Relaxed structures: Pm-3m ZrIr3(111) on P4/ncc Sr3SiO5(110)

4 cells of ZrIr3(111) on 1 of Sr3SiO5(110), with [1-21] along [1-10]; the film is strained by +1.1% and −3.3% in the plane and +0.7% along its normal. The learned potential PET-MAD placed the film on the substrate, for up to three pairs of terminations. DFT then relaxed up to 6 Å on each side of the interface, with the rest of the substrate held and the rest of the film rigid, and the same atoms of each slab alone.

The interface (72 Ir, 80 O, 16 Si, 48 Sr and 24 Zr atoms), relaxed in r2SCAN+rVV10:
240
Lattice="9.7616 0 0 0 10.7872 0 0 0 46.08" pbc="T T F"
O 7.824 8.396 6.541
O 6.823 2.917 6.551
Sr 7.28 5.255 6.727
Sr 7.367 10.729 6.72
Sr 0.114 7.836 7.05
Sr 4.749 2.405 7.051
O 9.662 4.803 7.373
O 4.971 10.264 7.353
O 9.488 0.909 7.569
O 5.175 6.287 7.554
O 3.806 4.108 8.582
O 1.08 9.508 8.596
Si 4.853 0.073 8.85
Sr 7.974 2.668 8.791
Si 4.896 5.316 8.82
Si 0.02 5.46 8.843
Sr 6.672 8.075 8.755
Si 9.753 10.717 8.832
Sr 1.767 2.731 8.929
O 8.55 6.54 8.937
Sr 3.108 8.113 8.93
O 6.092 1.139 8.985
O 3.524 0.998 9.089
O 1.353 6.383 9.07
O 6.298 4.517 9.171
O 8.35 9.922 9.18
O 9.683 4.288 9.976
O 4.945 9.66 9.953
O 0.391 0.925 10.08
O 4.489 6.309 10.067
Sr 4.915 2.737 10.643
Sr 9.722 8.127 10.642
Sr 2.449 0.073 11.296
O 7.398 2.451 11.314
O 2.43 2.983 11.269
Sr 7.368 5.364 11.271
Sr 2.429 5.469 11.294
O 7.244 7.842 11.306
O 2.448 8.368 11.268
Sr 7.269 10.756 11.271
Sr 0 2.697 11.906
Sr 4.881 8.09 11.906
O 4.632 0.995 12.442
O 5.129 4.399 12.442
O 0.248 6.388 12.442
O 9.513 9.792 12.442
O 1.274 0.995 13.467
O 8.488 4.399 13.467
O 3.607 6.388 13.467
O 6.154 9.792 13.467
Si 0 0 13.716
Si 4.881 0 13.716
Sr 3.071 2.697 13.716
Sr 6.69 2.697 13.716
Si 0 5.394 13.716
Si 4.881 5.394 13.716
Sr 1.81 8.09 13.716
Sr 7.952 8.09 13.716
O 8.488 0.995 13.964
O 1.274 4.399 13.964
O 6.154 6.388 13.964
O 3.607 9.792 13.964
O 5.129 0.995 14.989
O 4.632 4.399 14.989
O 9.513 6.388 14.989
O 0.248 9.792 14.989
Sr 0 2.697 15.525
Sr 4.881 8.09 15.525
Sr 7.321 0.075 16.156
O 2.44 2.415 16.156
O 7.321 2.979 16.156
Sr 2.44 5.318 16.156
Sr 7.321 5.469 16.156
O 2.44 7.809 16.156
O 7.321 8.372 16.156
Sr 2.44 10.712 16.156
Sr 4.881 2.697 16.787
Sr 0 8.09 16.787
O 9.513 0.995 17.323
O 0.248 4.399 17.323
O 5.129 6.388 17.323
O 4.632 9.792 17.323
O 6.154 0.995 18.348
O 3.607 4.399 18.348
O 8.488 6.388 18.348
O 1.274 9.792 18.348
Si 0 0 18.596
Si 4.881 0 18.596
Sr 1.81 2.697 18.596
Sr 7.952 2.697 18.596
Si 0 5.394 18.596
Si 4.881 5.394 18.596
Sr 3.071 8.09 18.596
Sr 6.69 8.09 18.596
O 3.607 0.995 18.845
O 6.154 4.399 18.845
O 1.274 6.388 18.845
O 8.488 9.792 18.845
O 0.248 0.995 19.87
O 9.513 4.399 19.87
O 4.632 6.388 19.87
O 5.129 9.792 19.87
Sr 4.906 2.722 20.375
Sr 9.734 8.116 20.374
Sr 2.484 0.059 21.001
O 2.504 2.957 21.02
Sr 2.391 5.452 21.005
O 2.372 8.347 21.018
Sr 7.289 10.728 21.048
O 7.311 2.461 21.073
Sr 7.353 5.337 21.059
O 7.332 7.86 21.064
Sr 0.007 2.682 21.686
Sr 4.874 8.076 21.668
O 4.813 0.942 22.115
O 0.059 6.333 22.119
O 5.194 4.449 22.196
O 9.428 9.859 22.202
O 1.391 0.929 23.184
O 3.509 6.346 23.198
Sr 3.15 2.724 23.421
O 8.403 4.395 23.388
Si 9.729 5.356 23.435
Sr 1.717 8.12 23.418
O 6.234 9.788 23.373
Si 4.908 10.749 23.425
Si 9.759 0.072 23.465
Sr 6.584 2.661 23.478
O 1.196 4.258 23.498
Si 4.89 5.459 23.455
Sr 8.063 8.063 23.474
O 3.683 9.645 23.489
O 6.042 6.612 23.626
O 8.628 1.241 23.666
O 4.741 0.971 24.676
O 4.611 4.476 24.706
O 0.134 6.375 24.677
O 0.276 9.859 24.704
Sr 5.056 8.206 25.231
Sr 9.532 2.843 25.338
Sr 2.468 0.04 25.406
Sr 2.423 5.429 25.404
O 2.147 2.64 25.852
O 2.714 8.034 25.85
Zr 2.417 2.703 27.791
Zr 2.454 8.097 27.79
Zr 7.309 0.027 28.132
Zr 7.306 5.416 28.132
Ir 7.266 2.721 28.216
Ir 7.241 8.116 28.237
Ir 9.76 1.335 28.29
Ir 4.857 1.377 28.265
Ir 0.003 4.103 28.289
Ir 4.852 4.057 28.266
Ir 4.868 6.775 28.284
Ir 9.748 6.758 28.272
Ir 4.866 9.444 28.282
Ir 9.75 9.461 28.269
Ir 2.357 0.009 28.363
Ir 2.357 5.402 28.364
Ir 8.152 9.469 30.449
Ir 5.753 0.022 30.468
Ir 3.279 1.386 30.47
Ir 8.152 1.366 30.457
Ir 0.883 2.716 30.463
Zr 5.723 2.717 30.497
Ir 3.28 4.047 30.472
Ir 8.149 4.068 30.457
Ir 5.752 5.411 30.467
Ir 3.27 6.783 30.482
Ir 8.151 6.752 30.451
Ir 0.866 8.11 30.461
Zr 5.732 8.11 30.52
Ir 3.272 9.436 30.483
Zr 0.818 0.016 30.567
Zr 0.817 5.417 30.568
Zr 4.129 0.021 32.759
Ir 9 0.022 32.778
Ir 1.7 1.372 32.772
Ir 6.577 1.369 32.761
Ir 4.139 2.717 32.775
Zr 9.021 2.717 32.756
Ir 1.7 4.061 32.772
Ir 6.576 4.065 32.763
Zr 4.128 5.413 32.759
Ir 8.999 5.411 32.778
Ir 1.694 6.766 32.773
Ir 6.574 6.761 32.765
Ir 4.134 8.111 32.779
Zr 9.015 8.111 32.755
Ir 1.695 9.455 32.774
Ir 6.575 9.461 32.766
Ir 2.538 0.02 35.062
Zr 7.418 0.02 35.062
Ir 0.097 1.368 35.062
Ir 4.978 1.368 35.062
Zr 2.538 2.717 35.062
Ir 7.418 2.717 35.062
Ir 0.097 4.065 35.062
Ir 4.978 4.065 35.062
Ir 2.538 5.414 35.062
Zr 7.418 5.414 35.062
Ir 0.097 6.762 35.062
Ir 4.978 6.762 35.062
Zr 2.538 8.11 35.062
Ir 7.418 8.11 35.062
Ir 0.097 9.459 35.062
Ir 4.978 9.459 35.062
Ir 5.811 0.019 37.348
Ir 3.377 1.364 37.348
Ir 8.258 1.369 37.348
Ir 0.93 2.716 37.348
Ir 3.377 4.066 37.348
Ir 8.258 4.06 37.348
Ir 5.811 5.413 37.348
Ir 3.377 6.757 37.348
Ir 8.258 6.763 37.348
Ir 0.93 8.11 37.348
Ir 3.377 9.46 37.348
Ir 8.258 9.454 37.348
Zr 0.934 0.02 37.362
Zr 5.814 2.717 37.362
Zr 0.934 5.414 37.362
Zr 5.814 8.11 37.362
Zr 4.231 0.018 39.587
Ir 9.117 0.016 39.573
Ir 1.792 1.359 39.576
Ir 6.673 1.369 39.577
Ir 4.236 2.712 39.573
Zr 9.112 2.715 39.587
Ir 1.792 4.065 39.577
Ir 6.673 4.055 39.576
Zr 4.231 5.412 39.587
Ir 9.117 5.409 39.573
Ir 1.792 6.752 39.576
Ir 6.673 6.762 39.577
Ir 4.236 8.106 39.573
Zr 9.112 8.108 39.587
Ir 6.673 9.449 39.576
Ir 1.792 9.459 39.577

The strained slab of Pm-3m ZrIr3(111) alone (72 Ir and 24 Zr atoms), relaxed in r2SCAN+rVV10:
96
Lattice="9.7616 0 0 0 10.7872 0 0 0 25.6" pbc="T T F"
Zr 7.282 0.027 7.043
Zr 2.401 2.724 7.043
Zr 7.282 5.421 7.043
Zr 2.401 8.118 7.043
Ir 2.365 0.028 7.146
Ir 7.245 2.724 7.146
Ir 2.365 5.421 7.146
Ir 7.245 8.118 7.146
Ir 4.839 1.387 7.152
Ir 9.72 1.367 7.152
Ir 4.839 4.063 7.152
Ir 9.72 4.084 7.152
Ir 4.84 6.781 7.152
Ir 9.72 6.76 7.152
Ir 4.839 9.457 7.152
Ir 9.72 9.478 7.152
Ir 3.244 1.389 9.346
Ir 8.124 1.364 9.346
Ir 3.244 4.061 9.346
Ir 8.125 4.085 9.346
Ir 3.244 6.782 9.346
Ir 8.124 6.758 9.346
Ir 3.244 9.454 9.346
Ir 8.125 9.479 9.346
Zr 0.812 0.028 9.379
Ir 5.724 0.028 9.355
Ir 0.843 2.725 9.355
Zr 5.693 2.725 9.379
Zr 0.812 5.422 9.379
Ir 5.724 5.422 9.355
Ir 0.843 8.119 9.355
Zr 5.693 8.119 9.379
Ir 8.982 0.028 11.645
Ir 1.664 1.378 11.643
Ir 6.545 1.376 11.643
Ir 4.101 2.725 11.645
Ir 1.664 4.072 11.643
Ir 6.545 4.074 11.643
Ir 8.982 5.422 11.645
Ir 1.664 6.771 11.643
Ir 6.545 6.769 11.643
Ir 4.101 8.118 11.645
Ir 1.664 9.466 11.643
Ir 6.545 9.468 11.643
Zr 4.101 0.028 11.651
Zr 8.982 2.725 11.651
Zr 4.101 5.422 11.651
Zr 8.982 8.118 11.651
Ir 2.508 0.029 13.938
Zr 7.389 0.029 13.938
Ir 0.068 1.377 13.938
Ir 4.948 1.377 13.938
Zr 2.508 2.725 13.938
Ir 7.389 2.725 13.938
Ir 0.068 4.074 13.938
Ir 4.948 4.074 13.938
Ir 2.508 5.422 13.938
Zr 7.389 5.422 13.938
Ir 0.068 6.771 13.938
Ir 4.948 6.771 13.938
Zr 2.508 8.119 13.938
Ir 7.389 8.119 13.938
Ir 0.068 9.467 13.938
Ir 4.948 9.467 13.938
Zr 0.904 0.029 16.238
Ir 5.781 0.028 16.224
Ir 3.348 1.372 16.224
Ir 8.228 1.378 16.224
Ir 0.901 2.725 16.224
Zr 5.785 2.725 16.238
Ir 3.348 4.075 16.224
Ir 8.228 4.069 16.224
Zr 0.904 5.422 16.238
Ir 5.781 5.422 16.224
Ir 3.348 6.766 16.224
Ir 8.228 6.772 16.224
Ir 0.901 8.118 16.224
Zr 5.785 8.119 16.238
Ir 3.348 9.468 16.224
Ir 8.228 9.463 16.224
Ir 9.087 0.024 18.449
Ir 4.207 2.721 18.449
Ir 9.087 5.418 18.449
Ir 4.207 8.115 18.449
Zr 4.202 0.027 18.463
Ir 1.763 1.367 18.452
Ir 6.644 1.377 18.453
Zr 9.082 2.724 18.463
Ir 1.763 4.074 18.453
Ir 6.643 4.064 18.452
Zr 4.202 5.42 18.463
Ir 1.763 6.761 18.452
Ir 6.644 6.771 18.453
Zr 9.082 8.117 18.463
Ir 1.763 9.468 18.453
Ir 6.643 9.458 18.452

The interface (72 Ir, 80 O, 16 Si, 48 Sr and 24 Zr atoms), relaxed in r2SCAN+rVV10:
240
Lattice="9.7616 0 0 0 10.7872 0 0 0 48" pbc="T T F"
Sr 5.077 8.151 6.954
O 7.12 8.698 7.344
O 7.098 2.834 7.486
Sr 7.771 0.193 7.635
Sr 7.636 5.139 7.791
Sr 4.956 2.614 8.124
O 5.276 6.203 8.359
O 4.321 9.67 8.554
O 0.051 0.911 8.66
O 0.006 4.439 8.693
O 6.069 0.807 9.334
O 3.73 4.256 9.53
Si 4.945 5.325 9.723
Si 4.733 10.724 9.742
Sr 8.052 2.581 9.93
Sr 1.747 2.79 9.882
O 8.455 6.396 9.93
Sr 6.831 8.172 9.87
Si 0.106 0.001 10.006
O 3.62 1.11 10.021
O 6.244 4.34 10.007
Si 9.751 5.402 10
Sr 2.94 8.051 10.024
O 1.29 9.719 10.189
O 8.436 10.006 10.196
O 1.313 6.277 10.314
O 4.702 6.388 10.939
O 5.005 9.794 11.064
O 0.271 1.13 11.192
O 9.517 4.33 11.229
Sr 4.853 2.706 11.681
Sr 9.745 8.091 11.66
Sr 2.423 0.048 12.281
O 7.274 2.366 12.284
O 2.456 3 12.303
Sr 7.34 5.355 12.257
O 7.282 7.873 12.336
Sr 2.447 5.46 12.389
O 2.506 8.277 12.39
Sr 7.285 10.704 12.371
Sr 0 2.697 12.954
Sr 4.881 8.09 12.954
O 4.632 0.995 13.49
O 5.129 4.399 13.49
O 0.248 6.388 13.49
O 9.513 9.792 13.49
O 1.274 0.995 14.515
O 8.488 4.399 14.515
O 3.607 6.388 14.515
O 6.154 9.792 14.515
Si 0 0 14.764
Si 4.881 0 14.764
Sr 3.071 2.697 14.764
Sr 6.69 2.697 14.764
Si 0 5.394 14.764
Si 4.881 5.394 14.764
Sr 1.81 8.09 14.764
Sr 7.952 8.09 14.764
O 8.488 0.995 15.012
O 1.274 4.399 15.012
O 6.154 6.388 15.012
O 3.607 9.792 15.012
O 5.129 0.995 16.037
O 4.632 4.399 16.037
O 9.513 6.388 16.037
O 0.248 9.792 16.037
Sr 0 2.697 16.573
Sr 4.881 8.09 16.573
Sr 7.321 0.075 17.204
O 2.44 2.415 17.204
O 7.321 2.979 17.204
Sr 2.44 5.318 17.204
Sr 7.321 5.469 17.204
O 2.44 7.809 17.204
O 7.321 8.372 17.204
Sr 2.44 10.712 17.204
Sr 4.881 2.697 17.835
Sr 0 8.09 17.835
O 9.513 0.995 18.371
O 0.248 4.399 18.371
O 5.129 6.388 18.371
O 4.632 9.792 18.371
O 6.154 0.995 19.396
O 3.607 4.399 19.396
O 8.488 6.388 19.396
O 1.274 9.792 19.396
Si 0 0 19.645
Si 4.881 0 19.645
Sr 1.81 2.697 19.645
Sr 7.952 2.697 19.645
Si 0 5.394 19.645
Si 4.881 5.394 19.645
Sr 3.071 8.09 19.645
Sr 6.69 8.09 19.645
O 3.607 0.995 19.893
O 6.154 4.399 19.893
O 1.274 6.388 19.893
O 8.488 9.792 19.893
O 0.248 0.995 20.918
O 9.513 4.399 20.918
O 4.632 6.388 20.918
O 5.129 9.792 20.918
Sr 4.876 2.702 21.416
Sr 0.007 8.085 21.43
Sr 2.455 5.441 22.019
O 7.401 7.866 22.035
Sr 7.322 10.752 22.017
Sr 2.478 0.097 22.11
O 7.325 2.456 22.139
O 2.42 2.985 22.106
Sr 7.29 5.304 22.137
O 2.384 8.339 22.058
Sr 0.002 2.712 22.755
Sr 4.849 8.099 22.759
O 4.67 1.051 23.154
O 5.036 4.292 23.218
O 0.285 6.203 23.213
O 9.525 9.857 23.386
O 6.225 9.915 24.109
O 6.146 6.434 24.244
O 1.402 1.052 24.32
O 3.515 6.285 24.269
Sr 7.802 8.104 24.338
Si 4.916 5.41 24.42
Sr 1.815 8.101 24.384
O 3.612 9.736 24.447
Si 4.88 10.777 24.396
Sr 6.619 2.622 24.549
Sr 3.177 2.76 24.522
O 8.52 4.324 24.46
Si 0.082 0.116 24.618
Si 9.76 5.38 24.603
O 8.665 1.212 24.9
O 1.249 4.41 25.084
O 4.829 0.96 25.698
O 9.575 6.597 25.678
O 4.784 4.497 25.758
O 0.467 9.95 25.889
Sr 9.734 2.781 26.515
Sr 2.837 5.53 26.694
Sr 2.812 10.688 26.661
O 2.32 2.499 27.206
Sr 9.537 8.212 27.302
O 2.339 8.016 27.361
Zr 2.559 2.638 29.118
Zr 2.609 8.053 29.294
Zr 7.477 5.373 29.686
Zr 7.463 10.774 29.701
Ir 0.154 1.307 29.795
Ir 4.997 1.354 29.794
Ir 7.431 2.678 29.77
Ir 0.171 4.041 29.773
Ir 4.993 3.998 29.791
Ir 2.518 5.322 29.836
Ir 5.039 6.73 29.786
Ir 7.389 8.075 29.793
Ir 5.032 9.403 29.789
Ir 2.523 10.778 29.85
Ir 0.186 6.66 29.872
Ir 0.189 9.483 29.902
Ir 3.434 1.346 31.976
Ir 8.313 1.323 31.992
Ir 1.047 2.674 31.973
Zr 5.887 2.675 32.038
Ir 3.434 4.001 31.974
Ir 8.315 4.026 31.985
Ir 5.906 5.373 31.992
Ir 3.428 6.728 31.985
Ir 8.305 6.716 32
Ir 1.039 8.063 32.014
Ir 3.431 9.404 31.99
Ir 8.298 9.419 32.008
Ir 5.903 10.761 31.998
Zr 0.985 5.361 32.106
Zr 5.867 8.066 32.053
Zr 0.986 10.773 32.118
Ir 1.86 1.332 34.305
Ir 6.734 1.327 34.294
Ir 4.292 2.674 34.303
Zr 9.183 2.675 34.282
Ir 1.859 4.016 34.302
Ir 6.734 4.022 34.293
Zr 4.284 5.368 34.278
Ir 9.157 5.367 34.309
Ir 1.856 6.72 34.307
Ir 6.729 6.717 34.297
Ir 4.288 8.067 34.304
Zr 9.177 8.066 34.296
Ir 1.857 9.411 34.309
Ir 6.728 9.417 34.301
Zr 4.283 10.767 34.282
Ir 9.155 10.766 34.313
Ir 0.255 1.325 36.592
Ir 5.136 1.325 36.592
Zr 2.695 2.674 36.592
Ir 7.576 2.674 36.592
Ir 0.255 4.022 36.592
Ir 5.136 4.022 36.592
Ir 2.695 5.37 36.592
Zr 7.576 5.37 36.592
Ir 0.255 6.719 36.592
Ir 5.136 6.719 36.592
Zr 2.695 8.067 36.592
Ir 7.576 8.067 36.592
Ir 0.255 9.415 36.592
Ir 5.136 9.415 36.592
Ir 2.695 10.764 36.592
Zr 7.576 10.764 36.592
Ir 3.535 1.32 38.878
Ir 8.416 1.326 38.879
Ir 1.088 2.673 38.878
Zr 5.972 2.674 38.892
Ir 3.535 4.023 38.879
Ir 8.416 4.017 38.878
Zr 1.091 5.37 38.892
Ir 5.969 5.37 38.878
Ir 3.535 6.714 38.878
Ir 8.416 6.72 38.879
Ir 1.088 8.066 38.878
Zr 5.972 8.067 38.892
Ir 3.535 9.416 38.879
Ir 8.416 9.411 38.878
Zr 1.091 10.764 38.892
Ir 5.969 10.763 38.878
Ir 1.95 1.315 41.106
Ir 6.831 1.325 41.107
Ir 4.394 2.669 41.103
Zr 9.27 2.672 41.117
Ir 1.95 4.022 41.107
Ir 6.831 4.012 41.106
Zr 4.389 5.369 41.117
Ir 9.275 5.366 41.103
Ir 1.95 6.709 41.106
Ir 6.831 6.719 41.107
Ir 4.394 8.063 41.103
Zr 9.27 8.065 41.117
Ir 1.95 9.416 41.107
Ir 6.831 9.406 41.106
Zr 4.389 10.762 41.117
Ir 9.275 10.76 41.103
